Relaxed surfaces of PbSe2 (I4/mcm)

Miller indices refer to the conventional cell with roughly a = 6.5 Å, c = 7.8 Å. A slab's termination, or an adsorbate's site, needn't be the most stable one. Unless it was free, the lattice is the bulk crystal's, which may come from another functional.

A (001) slab with H added as an adsorbate (HPb4Se8), relaxed in RPBE with the first 7 atoms held:
13
Lattice="6.5774 0 0 0 6.5774 0 0 0 22.4527" pbc="T T F"
Pb 0 0 6.303
Se 2.297 0.706 8.02
Se 5.871 2.297 8.02
Se 0.706 4.28 8.02
Se 4.28 5.871 8.02
Pb 3.289 3.289 9.785
Pb 0 0 10.168
Se 4.321 1.307 11.937
Se 2.199 5.236 11.927
H 3.263 6.564 11.942
Se 5.715 4.185 12.129
Se 0.756 2.393 12.166
Pb 3.255 3.284 13.695

A (112) slab with H added as an adsorbate (HPb6Se12), relaxed in RPBE with the first 11 atoms held:
19
Lattice="6.1451 0 0 0 9.3018 0 0 0 22.0786" pbc="T T F"
Se 4.235 6.976 6.127
Se 5.155 1.125 6.773
Se 5.155 3.525 6.773
Pb 2.489 4.69 6.891
Pb 2.489 9.263 6.891
Se 6.127 6.976 7.618
Se 1.769 2.325 8.969
Pb 5.728 0.031 9.789
Pb 5.728 4.62 9.789
Se 2.655 5.76 9.789
Se 2.655 8.192 9.789
Se 3.614 2.325 10.503
Se 5.219 6.976 11.911
Se 0.204 1.142 12.781
Se 0.204 3.509 12.781
Pb 3.115 4.891 12.95
H 0.175 6.976 12.985
Pb 3.115 9.062 12.95
Se 1.954 6.976 14.355

A (112) slab with H added as an adsorbate (HPb6Se12), relaxed in RPBE with the first 11 atoms held:
19
Lattice="6.1451 0 0 0 9.3018 0 0 0 22.0786" pbc="T T F"
Se 4.235 6.976 6.127
Se 5.155 1.125 6.773
Se 5.155 3.525 6.773
Pb 2.489 4.69 6.891
Pb 2.489 9.263 6.891
Se 6.127 6.976 7.618
Se 1.769 2.325 8.969
Pb 5.728 0.031 9.789
Pb 5.728 4.62 9.789
Se 2.655 5.76 9.789
Se 2.655 8.192 9.789
Se 3.541 2.234 10.653
Se 5.459 6.914 12.063
Pb 3.301 4.865 12.632
Pb 2.817 9.116 12.687
Se 0.042 0.851 13.043
Se 0.402 3.203 13.477
Se 1.242 6.682 13.626
H 0.676 3.103 14.937

A (112) slab with H added as an adsorbate (HPb6Se12), relaxed in RPBE with the first 11 atoms held:
19
Lattice="6.1451 0 0 0 9.3018 0 0 0 22.0786" pbc="T T F"
Se 4.235 6.976 6.127
Se 5.155 1.125 6.773
Se 5.155 3.525 6.773
Pb 2.489 4.69 6.891
Pb 2.489 9.263 6.891
Se 6.127 6.976 7.618
Se 1.769 2.325 8.969
Pb 5.728 0.031 9.789
Pb 5.728 4.62 9.789
Se 2.655 5.76 9.789
Se 2.655 8.192 9.789
Se 3.57 2.325 10.547
Se 5.495 6.976 12.107
Se 6.135 1.124 12.847
Se 6.135 3.526 12.847
Pb 3.605 5.049 13.082
Pb 3.605 8.904 13.082
Se 3.425 6.976 15.43
H 4.904 6.976 15.523

A (001) slab with O added as an adsorbate (OPb4Se8), relaxed in RPBE with the first 7 atoms held:
13
Lattice="6.5774 0 0 0 6.5774 0 0 0 22.4527" pbc="T T F"
Pb 0 0 6.303
Se 2.297 0.706 8.02
Se 5.871 2.297 8.02
Se 0.706 4.28 8.02
Se 4.28 5.871 8.02
Pb 3.289 3.289 9.785
Pb 0 0 10.168
Se 1.162 2.479 11.813
Se 5.774 3.89 11.783
Se 2.61 5.572 11.921
Se 4.035 0.964 11.979
O 5.331 3.959 13.503
Pb 3.152 3.408 13.871

A (001) slab with CO added as an adsorbate (COPb4Se8), relaxed in RPBE with the first 7 atoms held:
14
Lattice="6.5774 0 0 0 6.5774 0 0 0 22.4527" pbc="T T F"
Pb 0 0 6.303
Se 2.297 0.706 8.02
Se 5.871 2.297 8.02
Se 0.706 4.28 8.02
Se 4.28 5.871 8.02
Pb 3.289 3.289 9.785
Pb 0 0 10.168
Se 3.999 0.99 11.933
Se 0.996 2.582 11.932
Se 5.593 3.994 11.929
Se 2.586 5.588 11.933
Pb 3.297 3.295 13.651
O 0.224 0.331 16.002
C 5.998 6.099 16.004

A (112) slab with O added as an adsorbate (OPb6Se12), relaxed in RPBE with the first 11 atoms held:
19
Lattice="6.1451 0 0 0 9.3018 0 0 0 22.0786" pbc="T T F"
Se 4.235 6.976 6.127
Se 5.155 1.125 6.773
Se 5.155 3.525 6.773
Pb 2.489 4.69 6.891
Pb 2.489 9.263 6.891
Se 6.127 6.976 7.618
Se 1.769 2.325 8.969
Pb 5.728 0.031 9.789
Pb 5.728 4.62 9.789
Se 2.655 5.76 9.789
Se 2.655 8.192 9.789
Se 3.58 2.329 10.558
Se 5.776 6.973 12.172
Se 0.039 1.115 12.712
Se 0.034 3.537 12.715
Pb 2.876 4.777 12.764
Pb 2.89 9.185 12.759
O 4.147 6.979 12.901
Se 1.202 6.985 13.969

A (112) slab with O added as an adsorbate (OPb6Se12), relaxed in RPBE with the first 11 atoms held:
19
Lattice="6.1451 0 0 0 9.3018 0 0 0 22.0786" pbc="T T F"
Se 4.235 6.976 6.127
Se 5.155 1.125 6.773
Se 5.155 3.525 6.773
Pb 2.489 4.69 6.891
Pb 2.489 9.263 6.891
Se 6.127 6.976 7.618
Se 1.769 2.325 8.969
Pb 5.728 0.031 9.789
Pb 5.728 4.62 9.789
Se 2.655 5.76 9.789
Se 2.655 8.192 9.789
Se 3.517 2.282 10.642
Se 5.378 6.94 11.92
O 5.572 0.993 12.18
Pb 3.376 0.003 12.681
Pb 2.754 4.82 12.85
Se 1.081 7.154 13.438
Se 0.394 1.381 13.661
Se 0.269 3.747 13.722

A (112) slab with CO added as an adsorbate (COPb6Se12), relaxed in RPBE with the first 11 atoms held:
20
Lattice="6.1451 0 0 0 9.3018 0 0 0 22.0786" pbc="T T F"
Se 4.235 6.976 6.127
Se 5.155 1.125 6.773
Se 5.155 3.525 6.773
Pb 2.489 4.69 6.891
Pb 2.489 9.263 6.891
Se 6.127 6.976 7.618
Se 1.769 2.325 8.969
Pb 5.728 0.031 9.789
Pb 5.728 4.62 9.789
Se 2.655 5.76 9.789
Se 2.655 8.192 9.789
Se 3.545 2.331 10.606
Se 5.332 6.966 11.97
Pb 2.807 4.696 12.714
Pb 2.836 9.276 12.677
Se 0.172 1.129 12.832
Se 0.135 3.53 12.783
Se 1.077 6.997 13.464
C 2.117 3.931 16.421
O 1.449 3.788 17.333

A (112) slab with CO added as an adsorbate (COPb6Se12), relaxed in RPBE with the first 11 atoms held:
20
Lattice="6.1451 0 0 0 9.3018 0 0 0 22.0786" pbc="T T F"
Se 4.235 6.976 6.127
Se 5.155 1.125 6.773
Se 5.155 3.525 6.773
Pb 2.489 4.69 6.891
Pb 2.489 9.263 6.891
Se 6.127 6.976 7.618
Se 1.769 2.325 8.969
Pb 5.728 0.031 9.789
Pb 5.728 4.62 9.789
Se 2.655 5.76 9.789
Se 2.655 8.192 9.789
Se 3.585 2.31 10.559
Se 5.26 7.019 12.201
Se 0.102 1.113 12.699
Pb 2.873 4.672 12.702
Pb 2.968 9.179 12.74
Se 0.11 3.533 12.758
C 5.963 7.068 14.08
Se 1.777 6.943 14.343
O 5.21 7.175 15.012
